Relaxed structures: CuZn(110) on MoN(10−10) (δ-MoN structure)

The metal film is strained to fit the substrate, and the learned potential PET-MAD placed it. DFT then relaxed the substrate's upper half and the film's two nearest planes, with the rest of the film rigid.

The strained film alone (32 Cu and 32 Zn atoms), relaxed in r2SCAN+rVV10:
64
Lattice="-5.7234 0 0 0 -16.8895 0 0 0 27.8221" pbc="T T F"
Zn -4.294 -14.126 15.994
Zn -1.441 -14.124 15.993
Zn -4.293 -9.884 15.984
Zn -1.445 -9.886 15.985
Zn -4.29 -5.662 15.997
Zn -1.443 -5.666 15.996
Zn -4.3 -1.449 15.983
Zn -1.435 -1.449 15.982
Cu -2.866 -16.237 16.12
Cu -0.007 -16.237 16.129
Cu -2.87 -12.003 16.129
Cu -0.004 -12.014 16.127
Cu -2.871 -7.783 16.117
Cu 0 -7.785 16.127
Cu -0.007 -3.555 16.127
Cu -2.867 -3.549 16.127
Zn -4.297 -16.353 18.144
Zn -1.439 -16.353 18.145
Cu -2.868 -14.239 18.122
Cu -0.006 -14.25 18.119
Zn -4.302 -12.133 18.135
Zn -1.434 -12.132 18.134
Cu -2.868 -10.028 18.127
Cu -0.006 -10.023 18.119
Zn -4.295 -7.907 18.144
Zn -1.44 -7.907 18.141
Cu -2.867 -5.799 18.13
Cu -0.006 -5.805 18.119
Zn -4.301 -3.689 18.14
Zn -1.436 -3.69 18.138
Cu -2.868 -1.583 18.121
Cu -0.007 -1.581 18.121
Cu -2.868 -16.157 20.187
Cu -0.006 -16.157 20.187
Zn -4.299 -14.046 20.187
Zn -1.437 -14.046 20.187
Cu -2.868 -11.935 20.187
Cu -0.006 -11.935 20.187
Zn -4.299 -9.824 20.187
Zn -1.437 -9.824 20.187
Cu -2.868 -7.712 20.187
Cu -0.006 -7.712 20.187
Zn -4.299 -5.601 20.187
Zn -1.437 -5.601 20.187
Cu -2.868 -3.49 20.187
Cu -0.006 -3.49 20.187
Zn -4.299 -1.379 20.187
Zn -1.437 -1.379 20.187
Zn -4.299 -16.157 22.242
Zn -1.437 -16.157 22.242
Cu -2.868 -14.046 22.242
Cu -0.006 -14.046 22.242
Zn -4.299 -11.935 22.242
Zn -1.437 -11.935 22.242
Cu -2.868 -9.824 22.242
Cu -0.006 -9.824 22.242
Zn -4.299 -7.712 22.242
Zn -1.437 -7.712 22.242
Cu -2.868 -5.601 22.242
Cu -0.006 -5.601 22.242
Zn -4.299 -3.49 22.242
Zn -1.437 -3.49 22.242
Cu -2.868 -1.379 22.242
Cu -0.006 -1.379 22.242

The substrate's slab alone (48 Mo and 48 N atoms), relaxed in r2SCAN+rVV10:
96
Lattice="-5.7234 0 0 0 -16.8895 0 0 0 27.8221" pbc="T T F"
N -1.424 -12.694 5.5
N -1.424 -7.064 5.5
N -1.424 -1.434 5.5
N -1.422 -15.506 5.604
N -4.287 -12.704 5.59
N -1.422 -9.876 5.604
N -4.287 -7.074 5.59
N -1.422 -4.247 5.604
N -4.287 -1.444 5.59
Mo -2.812 -14.065 6.243
Mo -2.816 -11.312 6.24
Mo -0.028 -11.317 6.238
Mo -2.812 -8.435 6.243
Mo -2.816 -5.682 6.24
Mo -0.028 -5.687 6.238
Mo -2.812 -2.805 6.243
Mo -2.816 -0.052 6.24
Mo -0.028 -0.058 6.238
Mo -0.038 -14.067 6.262
Mo -0.038 -8.437 6.262
Mo -0.038 -2.807 6.262
N -4.288 -15.499 6.772
N -4.288 -9.869 6.772
N -4.288 -4.239 6.772
N -2.849 -12.728 7.829
N -0.004 -12.642 7.83
N -2.849 -7.098 7.829
N -0.004 -7.012 7.83
N -2.849 -1.468 7.829
N -0.004 -1.382 7.83
Mo -4.236 -16.881 8.526
Mo -4.334 -14.107 8.55
Mo -4.236 -11.251 8.526
Mo -4.334 -8.477 8.55
Mo -4.236 -5.621 8.526
Mo -4.334 -2.847 8.55
Mo -1.493 -16.869 8.553
Mo -1.375 -14.097 8.59
Mo -1.493 -11.239 8.553
Mo -1.375 -8.467 8.59
Mo -1.493 -5.609 8.553
Mo -1.375 -2.837 8.59
N 0 -15.614 9.42
N -2.862 -15.436 9.421
N 0 -9.984 9.42
N -2.862 -9.806 9.421
N 0 -4.354 9.42
N -2.862 -4.176 9.421
N -4.285 -12.657 10.232
N -4.285 -7.027 10.232
N -4.285 -1.398 10.232
N -1.431 -12.653 10.268
N -1.431 -7.023 10.268
N -1.431 -1.393 10.268
Mo -5.707 -14.086 11.071
Mo -2.871 -14.057 11.129
Mo -5.713 -11.316 11.134
Mo -5.707 -8.456 11.071
Mo -2.871 -8.428 11.129
Mo -5.713 -5.686 11.134
Mo -5.707 -2.826 11.071
Mo -2.871 -2.798 11.129
Mo -5.713 -0.057 11.134
Mo -2.869 -11.289 11.152
Mo -2.869 -5.659 11.152
Mo -2.869 -0.029 11.152
N -4.3 -15.484 11.844
N -1.423 -15.484 11.837
N -4.3 -9.854 11.844
N -1.423 -9.854 11.837
N -4.3 -4.224 11.844
N -1.423 -4.224 11.837
N -2.861 -12.654 12.909
N -2.861 -7.024 12.909
N -2.861 -1.394 12.909
Mo -4.338 -16.846 13.436
Mo -1.387 -16.842 13.434
Mo -4.332 -14.093 13.42
Mo -1.392 -14.099 13.409
Mo -4.338 -11.216 13.436
Mo -1.387 -11.212 13.434
Mo -4.332 -8.463 13.42
Mo -1.392 -8.469 13.409
Mo -4.338 -5.587 13.436
Mo -1.388 -5.582 13.434
Mo -4.332 -2.833 13.42
Mo -1.392 -2.839 13.409
N -2.859 -15.441 14.081
N -0.002 -12.661 14.062
N -2.859 -9.811 14.081
N -0.002 -7.031 14.062
N -2.859 -4.181 14.081
N -0.002 -1.401 14.062
N -0.002 -15.471 14.173
N -0.002 -9.841 14.173
N -0.002 -4.211 14.173

The strained film alone (32 Cu and 32 Zn atoms), relaxed in r2SCAN+rVV10:
64
Lattice="-5.7234 0 0 0 -16.8895 0 0 0 27.8221" pbc="T T F"
Zn -4.904 -14.433 16.275
Zn -2.042 -14.433 16.275
Zn -4.904 -10.211 16.275
Zn -2.042 -10.211 16.275
Zn -4.904 -5.988 16.275
Zn -2.042 -5.988 16.275
Zn -4.904 -1.766 16.275
Zn -2.042 -1.766 16.275
Cu -3.473 -16.544 16.424
Cu -0.612 -16.544 16.424
Cu -3.473 -12.322 16.424
Cu -0.612 -12.322 16.424
Cu -3.473 -8.1 16.424
Cu -0.612 -8.1 16.424
Cu -3.473 -3.877 16.424
Cu -0.612 -3.877 16.424
Zn -4.904 -16.545 18.436
Zn -2.042 -16.545 18.436
Cu -3.473 -14.434 18.406
Cu -0.611 -14.434 18.406
Zn -4.904 -12.323 18.436
Zn -2.042 -12.323 18.436
Cu -3.473 -10.212 18.406
Cu -0.611 -10.212 18.406
Zn -4.904 -8.101 18.436
Zn -2.042 -8.101 18.436
Cu -3.473 -5.989 18.406
Cu -0.611 -5.989 18.406
Zn -4.904 -3.878 18.436
Zn -2.042 -3.878 18.436
Cu -3.473 -1.767 18.406
Cu -0.611 -1.767 18.406
Cu -3.472 -16.543 20.478
Cu -0.61 -16.543 20.478
Zn -4.903 -14.432 20.478
Zn -2.041 -14.432 20.478
Cu -3.472 -12.321 20.478
Cu -0.61 -12.321 20.478
Zn -4.903 -10.21 20.478
Zn -2.041 -10.21 20.478
Cu -3.472 -8.098 20.478
Cu -0.61 -8.098 20.478
Zn -4.903 -5.987 20.478
Zn -2.041 -5.987 20.478
Cu -3.472 -3.876 20.478
Cu -0.61 -3.876 20.478
Zn -4.903 -1.765 20.478
Zn -2.041 -1.765 20.478
Zn -4.903 -16.543 22.533
Zn -2.041 -16.543 22.533
Cu -3.472 -14.432 22.533
Cu -0.61 -14.432 22.533
Zn -4.903 -12.321 22.533
Zn -2.041 -12.321 22.533
Cu -3.472 -10.21 22.533
Cu -0.61 -10.21 22.533
Zn -4.903 -8.098 22.533
Zn -2.041 -8.098 22.533
Cu -3.472 -5.987 22.533
Cu -0.61 -5.987 22.533
Zn -4.903 -3.876 22.533
Zn -2.041 -3.876 22.533
Cu -3.472 -1.765 22.533
Cu -0.61 -1.765 22.533
